Relaxed structures: P43212 SiO2(001) on Cmc21 Ge2ON2(110)

1 cell of SiO2(001) on 2 of Ge2ON2(110), with [010] along [1-12]; the film is strained by +2.8% and −3.9% in the plane and +0.5% along its normal. The learned potential PET-MAD placed the film on the substrate, for up to three pairs of terminations. DFT then relaxed up to 6 Å on each side of the interface, with the rest of the substrate held and the rest of the film rigid, and the same atoms of each slab alone.

The interface (32 Ge, 32 N, 70 O and 27 Si atoms), relaxed in r2SCAN+rVV10:
161
Lattice="5.1091 5.4668 0 -5.1091 5.4668 0 0 0 51.2" pbc="T T F"
N 0.735 2.428 6.849
N 0.735 7.895 6.849
Ge 2.362 2.766 7.276
O -2.03 4.341 7.286
O 3.079 4.341 7.286
Ge 2.362 8.233 7.276
N -1.756 7.022 8.123
N 3.353 7.022 8.123
Ge 0.048 1.735 8.354
Ge 0.048 7.202 8.354
Ge -2.536 5.447 8.6
Ge 2.573 5.447 8.6
N -4.329 5.574 8.857
N 0.78 5.574 8.857
O 0.376 2.779 9.771
O 0.376 8.246 9.771
Ge 0.019 4.463 10.108
N -1.776 4.806 10.127
N 3.333 4.806 10.127
Ge 0.019 9.93 10.108
N -4.332 4.809 11.737
N 0.777 4.809 11.737
Ge -2.538 5.132 11.763
Ge 2.571 5.132 11.763
O -2.093 6.787 12.168
O 3.016 6.787 12.168
N -1.777 4.025 13.007
N 3.332 4.025 13.007
Ge 0.016 4.192 13.284
Ge 0.016 9.659 13.284
Ge -2.538 7.89 13.467
Ge 2.571 7.89 13.467
N 0.777 2.591 13.744
N 0.777 8.058 13.744
O -4.647 5.295 14.582
O 0.462 5.295 14.582
Ge 0.016 1.484 14.988
Ge 0.016 6.95 14.988
N -1.777 7.273 15.014
N 3.332 7.273 15.014
N 0.777 1.789 16.626
N 0.777 7.256 16.626
Ge -2.538 7.578 16.652
Ge 2.571 7.578 16.652
O -2.093 3.766 17.057
O 3.016 3.766 17.057
N -1.777 6.471 17.896
N 3.332 6.471 17.896
Ge 0.016 1.171 18.173
Ge 0.016 6.638 18.173
Ge -2.538 4.87 18.356
Ge 2.571 4.87 18.356
N -4.332 5.037 18.633
N 0.777 5.037 18.633
O 0.462 2.275 19.471
O 0.462 7.742 19.471
Ge 0.016 3.93 19.877
N -1.775 4.271 19.914
N 3.346 4.317 19.925
Ge 0.016 9.397 19.877
N 0.798 4.202 21.477
N 0.784 9.668 21.523
Ge -2.536 4.525 21.566
Ge 2.576 4.55 21.579
O -2.057 6.136 22.084
O 3.035 6.135 22.195
N -1.759 8.842 22.744
N -1.769 3.405 22.789
Ge 0.022 3.575 23.001
Ge 0.008 9.062 23.067
Ge -2.535 7.302 23.317
Ge 2.599 7.324 23.424
N 0.778 1.992 23.499
N 0.823 7.547 23.689
O 0.537 4.798 24.114
O 0.333 10.178 24.364
Ge -0.005 6.335 24.744
Ge 0.036 0.904 24.765
N -1.754 6.838 24.922
N 3.406 6.906 25.027
O -4.106 6.468 26.218
O -0.781 3.538 26.356
O 0.555 5.974 26.37
Si -2.557 6.831 26.479
Si -1.794 2.272 26.563
O 1.948 8.405 27.121
Si -0.387 4.904 27.16
O 2.493 2.776 27.299
O -1.776 5.737 27.404
O 3.804 6.627 27.627
O 0.319 10.063 28.303
O 0.488 4.344 28.384
Si 1.871 3.516 28.612
Si 1.425 8.923 28.577
Si 4.19 5.534 28.751
O 2.952 4.582 29.113
O 0.826 7.64 29.352
O -2.493 4.059 29.498
O 1.517 2.453 29.773
O -0.577 0.878 30.087
O -0.711 5.826 30.309
Si -1.559 4.527 30.733
Si 0.339 6.965 30.734
Si 0.296 2.043 30.764
O -0.65 3.276 31.186
O 1.571 6.312 31.55
O -0.366 8.101 31.636
O -2.372 4.977 32.036
O 0.912 1.415 32.091
O 3.213 4.538 32.472
Si -3.523 5.676 32.914
Si 2.168 5.677 32.895
Si -0.682 9.045 32.899
O 0.549 9.987 33.315
O 2.845 6.881 33.719
O 1.043 4.961 33.793
O -1.02 8.128 34.176
O -2.948 6.319 34.265
O -0.717 3.285 34.61
Si -1.729 2.123 35.053
Si 0.154 4.556 35.066
Si -1.736 6.996 35.074
O -0.716 5.835 35.501
O 2.172 8.27 35.867
O 4.101 6.471 35.96
O 1.009 4.137 36.358
O -2.279 7.694 36.409
O 0.532 10.044 36.794
Si 2.158 3.432 37.235
Si 4.424 5.531 37.223
Si 1.575 8.901 37.214
O 3.198 4.582 37.642
O 0.9 7.696 38.038
O -2.406 4.146 38.111
O -0.348 0.984 38.498
O 1.581 2.79 38.586
O -0.641 5.818 38.925
Si 0.38 2.111 39.395
Si -1.519 4.541 39.378
Si 0.419 6.953 39.369
O -0.65 3.268 39.844
O 1.724 6.28 40.046
O -0.302 8.016 40.353
O -2.458 4.865 40.648
O 1.001 1.447 40.715
O 2.921 4.174 41.215
Si 2.119 5.562 41.445
Si -3.603 5.612 41.508
Si -0.77 8.96 41.57
O 0.256 10.149 41.832
O 0.695 5.277 42.175
O 3.143 6.587 42.208
Si -1.959 2.545 42.949
O -2.861 6.171 42.853
O -0.894 7.951 42.862
O -0.481 3.101 43.126
Si -1.409 6.55 43.331
O 1.886 8.721 43.392
Si 0.472 4.392 43.601
O -0.646 5.548 44.259
O 1.747 4.024 44.351

The strained slab of P43212 SiO2(001) alone (54 O and 27 Si atoms), relaxed in r2SCAN+rVV10:
81
Lattice="5.1091 5.4668 0 -5.1091 5.4668 0 0 0 32" pbc="T T F"
O -0.664 3.195 6.922
O -2.934 5.864 7.675
Si 0.142 4.102 8.043
O -0.177 5.701 8.021
Si -1.507 2.469 8.148
Si -1.628 6.381 8.238
O 1.69 3.775 8.254
O 2.068 8.372 8.26
O 3.787 6.367 8.396
O -1.52 7.709 9.121
O 0.248 9.952 9.22
O -0.649 3.351 9.278
Si 2.419 3.271 9.629
Si 1.425 8.966 9.624
Si 4.233 5.507 9.698
O 3.026 4.605 10.269
O 0.953 7.656 10.427
O -2.667 4.319 10.578
O 1.57 2.568 10.79
O -0.469 0.966 10.93
O -0.65 5.799 11.25
Si 0.343 2.091 11.735
Si -1.559 4.545 11.73
Si 0.354 6.973 11.738
O -0.652 3.281 12.184
O 1.569 6.318 12.549
O -0.369 8.107 12.635
O -2.374 4.983 13.035
O 0.909 1.421 13.089
O 3.211 4.544 13.471
Si -3.526 5.682 13.912
Si 2.165 5.682 13.894
Si -0.685 9.051 13.898
O 0.547 9.993 14.314
O 2.842 6.886 14.718
O 1.04 4.967 14.791
O -1.023 8.134 15.175
O -2.95 6.324 15.263
O -0.719 3.291 15.609
Si -1.732 2.129 16.051
Si 0.151 4.562 16.064
Si -1.738 7.002 16.072
O -0.718 5.84 16.5
O 2.17 8.276 16.866
O 4.098 6.477 16.958
O 1.007 4.143 17.357
O -2.281 7.7 17.407
O 0.53 10.05 17.793
Si 2.155 3.438 18.234
Si 4.421 5.537 18.222
Si 1.573 8.907 18.212
O 3.195 4.588 18.64
O 0.898 7.702 19.036
O -2.409 4.152 19.11
O -0.35 0.99 19.497
O 1.579 2.796 19.584
O -0.643 5.824 19.924
Si 0.377 2.117 20.394
Si -1.521 4.547 20.377
Si 0.416 6.958 20.368
O -0.652 3.273 20.843
O 1.722 6.286 21.044
O -0.305 8.022 21.352
O -2.46 4.871 21.647
O 0.999 1.453 21.713
O 2.919 4.18 22.214
Si 2.117 5.568 22.443
Si -3.605 5.618 22.507
Si -0.772 8.966 22.569
O 0.254 10.155 22.831
O 0.693 5.282 23.173
O 3.14 6.593 23.207
Si -1.961 2.551 23.948
O -2.863 6.177 23.852
O -0.896 7.957 23.86
O -0.484 3.107 24.124
Si -1.411 6.556 24.329
O 1.883 8.727 24.39
Si 0.469 4.398 24.599
O 1.744 4.03 25.35
O -0.649 5.554 25.258

The interface (32 Ge, 32 N, 70 O and 27 Si atoms), relaxed in r2SCAN+rVV10:
161
Lattice="5.1091 5.4668 0 -5.1091 5.4668 0 0 0 51.2" pbc="T T F"
N 0.735 2.428 6.509
N 0.735 7.895 6.509
Ge 2.362 2.766 6.936
O -2.03 4.341 6.946
O 3.079 4.341 6.946
Ge 2.362 8.233 6.936
N -1.756 7.022 7.783
N 3.353 7.022 7.783
Ge 0.048 1.735 8.014
Ge 0.048 7.202 8.014
Ge -2.536 5.447 8.26
Ge 2.573 5.447 8.26
N -4.329 5.574 8.517
N 0.78 5.574 8.517
O 0.376 2.779 9.431
O 0.376 8.246 9.431
Ge 0.019 4.463 9.768
N -1.776 4.806 9.787
N 3.333 4.806 9.787
Ge 0.019 9.93 9.768
N -4.332 4.809 11.397
N 0.777 4.809 11.397
Ge -2.538 5.132 11.423
Ge 2.571 5.132 11.423
O -2.093 6.787 11.828
O 3.016 6.787 11.828
N -1.777 4.025 12.667
N 3.332 4.025 12.667
Ge 0.016 4.192 12.944
Ge 0.016 9.659 12.944
Ge -2.538 7.89 13.127
Ge 2.571 7.89 13.127
N 0.777 2.591 13.404
N 0.777 8.058 13.404
O -4.647 5.295 14.242
O 0.462 5.295 14.242
Ge 0.016 1.484 14.648
Ge 0.016 6.95 14.648
N -1.777 7.273 14.674
N 3.332 7.273 14.674
N 0.777 1.789 16.286
N 0.777 7.256 16.286
Ge -2.538 7.578 16.312
Ge 2.571 7.578 16.312
O -2.093 3.766 16.717
O 3.016 3.766 16.717
N -1.777 6.471 17.556
N 3.332 6.471 17.556
Ge 0.016 1.171 17.833
Ge 0.016 6.638 17.833
Ge -2.538 4.87 18.016
Ge 2.571 4.87 18.016
N -4.332 5.037 18.293
N 0.777 5.037 18.293
O 0.462 2.275 19.131
O 0.462 7.742 19.131
Ge 0.016 3.93 19.537
Ge 0.016 9.397 19.537
N -1.777 4.274 19.572
N 3.344 4.278 19.567
N 0.817 4.159 21.126
Ge -2.535 4.543 21.22
Ge 2.579 4.608 21.203
N 0.767 9.73 21.223
O 2.84 6.28 21.586
O -2.054 6.185 21.678
N -1.795 3.397 22.417
N -1.735 8.956 22.432
Ge -0.015 3.55 22.609
Ge 0.043 9.056 22.768
Ge -2.514 7.365 22.897
N 0.796 1.995 23.144
Ge 2.605 7.277 23.059
N 0.81 7.537 23.362
O 0.43 4.748 23.766
O 0.486 10.198 24.231
Ge -0.091 1.057 24.416
Ge -0.06 6.293 24.374
N 3.306 6.577 24.542
N -1.744 6.907 24.487
O 2.03 3.467 25.538
O -2.329 4.158 25.736
Si -3.793 4.561 25.794
O -3.95 6.364 25.925
Si -2.549 7.445 25.894
O 0.517 5.923 25.962
Si 1.078 4.466 26.43
O 0.212 9.352 26.778
O -0.033 3.392 26.887
O -1.663 7.529 27.244
O 1.97 4.984 27.662
Si -0.412 8.373 27.945
O 3.231 7.293 27.981
Si -0.718 2.902 28.253
Si 2.014 6.374 28.499
O 0.665 7.29 28.499
O -1.257 4.213 29.004
O 0.437 2.195 29.141
O -0.907 9.315 29.177
O 2.35 5.725 29.946
O -2.793 6.044 29.889
Si 1.425 1.836 30.353
Si 3.195 4.39 30.364
Si -1.788 4.88 30.357
O 2.331 3.093 30.798
O -2.494 3.734 31.249
O -0.557 5.523 31.162
O 0.609 1.391 31.648
O 3.893 4.953 31.703
O 1.085 7.297 32.084
Si -0.542 0.692 32.526
Si 0.039 6.159 32.507
Si 2.299 8.257 32.511
O -1.579 1.848 32.927
O 0.716 4.955 33.331
O -1.085 6.874 33.405
O -3.148 3.707 33.788
O 0.033 0.05 33.877
O 2.264 3.083 34.222
Si 1.251 4.246 34.665
Si -3.864 4.839 34.686
Si -1.974 7.279 34.678
O -2.844 6 35.113
O 0.044 3.565 35.479
O 1.973 5.364 35.572
O -1.119 7.698 35.97
O 0.702 9.608 36.021
O -1.596 1.791 36.406
Si -0.553 2.934 36.826
Si 2.296 6.304 36.835
Si 0.029 8.403 36.847
O 1.07 7.253 37.254
O -1.228 4.139 37.65
O 0.575 2.222 37.723
O 2.633 5.385 38.11
O -0.547 9.045 38.198
O -2.769 6.017 38.538
Si 1.479 1.857 38.964
Si 3.365 4.269 39.001
Si -1.981 4.642 39.002
O 2.393 3.081 39.467
O -3.054 3.524 39.545
O 0.394 1.667 40.119
O -0.875 4.852 40.19
O 3.892 5.043 40.308
O 0.611 6.882 40.758
Si 1.697 8.087 40.863
Si -0.769 0.985 40.959
O 3.1 7.411 41.287
Si -0.017 5.522 41.415
O 1.118 9.087 41.988
O 1.159 4.617 42.082
O 0.029 0.652 42.319
O -1.279 5.913 42.509
Si 0.255 10.092 42.912
Si -2.664 6.33 43.174
O -1.214 9.516 43.173
O 2.027 2.368 43.272
Si 2.182 4.067 43.386
O -3.537 5.18 43.877
O 1.781 4.79 44.682

The strained slab of P43212 SiO2(001) alone (54 O and 27 Si atoms), relaxed in r2SCAN+rVV10:
81
Lattice="5.1091 5.4668 0 -5.1091 5.4668 0 0 0 33.6" pbc="T T F"
O -3.348 4.345 6.791
O 1.522 3.739 7.505
Si -2.954 4.907 8.141
O -1.192 4.69 8.423
O -3.013 6.576 8.439
Si 0.386 4.487 8.483
Si 2.204 2.668 8.554
O 1.257 5.644 9.195
O -1.48 8.602 9.195
O -3.997 4.348 9.414
O 0.594 3.126 9.502
O 3.22 7.28 10.009
Si -0.072 8.936 10.086
Si 1.826 6.512 10.434
Si -0.635 2.666 10.546
O 0.644 7.587 10.699
O -1.114 4.049 11.214
O -0.736 9.62 11.412
O 0.294 1.777 11.459
O 2.182 5.547 11.726
O -2.688 6.027 12.003
Si 1.487 1.757 12.534
Si 3.177 4.443 12.459
Si -1.737 4.825 12.479
O 2.32 3.101 12.938
O -0.569 5.532 13.303
O -2.506 3.743 13.389
O 0.598 1.4 13.789
O 3.881 4.962 13.843
O 1.074 7.306 14.225
Si 0.028 6.167 14.648
Si -0.554 0.701 14.666
Si 2.287 8.266 14.652
O -1.591 1.857 15.068
O 0.705 4.963 15.471
O -1.097 6.883 15.545
O -3.16 3.716 15.929
O 0.022 0.058 16.017
O 2.253 3.092 16.363
Si 1.24 4.254 16.805
Si -3.876 4.848 16.826
Si -1.986 7.288 16.818
O -2.855 6.009 17.253
O 0.033 3.574 17.62
O 1.961 5.373 17.712
O -1.13 7.707 18.11
O 0.69 9.617 18.161
O -1.607 1.799 18.547
Si -0.564 2.943 18.966
Si 2.284 6.313 18.976
Si 0.018 8.412 18.987
O 1.058 7.261 19.394
O -1.239 4.148 19.79
O 0.563 2.231 19.863
O 2.621 5.393 20.251
O -0.559 9.054 20.338
O -2.781 6.026 20.678
Si 1.468 1.866 21.105
Si 3.353 4.277 21.142
Si -1.993 4.651 21.142
O 2.381 3.089 21.607
O -3.065 3.533 21.686
O 0.383 1.676 22.259
O -0.886 4.861 22.33
O 3.881 5.052 22.448
O 0.6 6.891 22.898
Si 1.685 8.096 23.003
Si -0.78 0.994 23.099
O 3.089 7.42 23.428
Si -0.029 5.53 23.555
O 1.106 9.095 24.129
O 1.148 4.626 24.222
O 0.017 0.661 24.459
O -1.29 5.922 24.649
Si 0.244 10.101 25.053
Si -2.675 6.339 25.315
O -1.225 9.525 25.313
O 2.016 2.377 25.412
Si 2.171 4.076 25.526
O -3.548 5.189 26.017
O 1.77 4.798 26.823
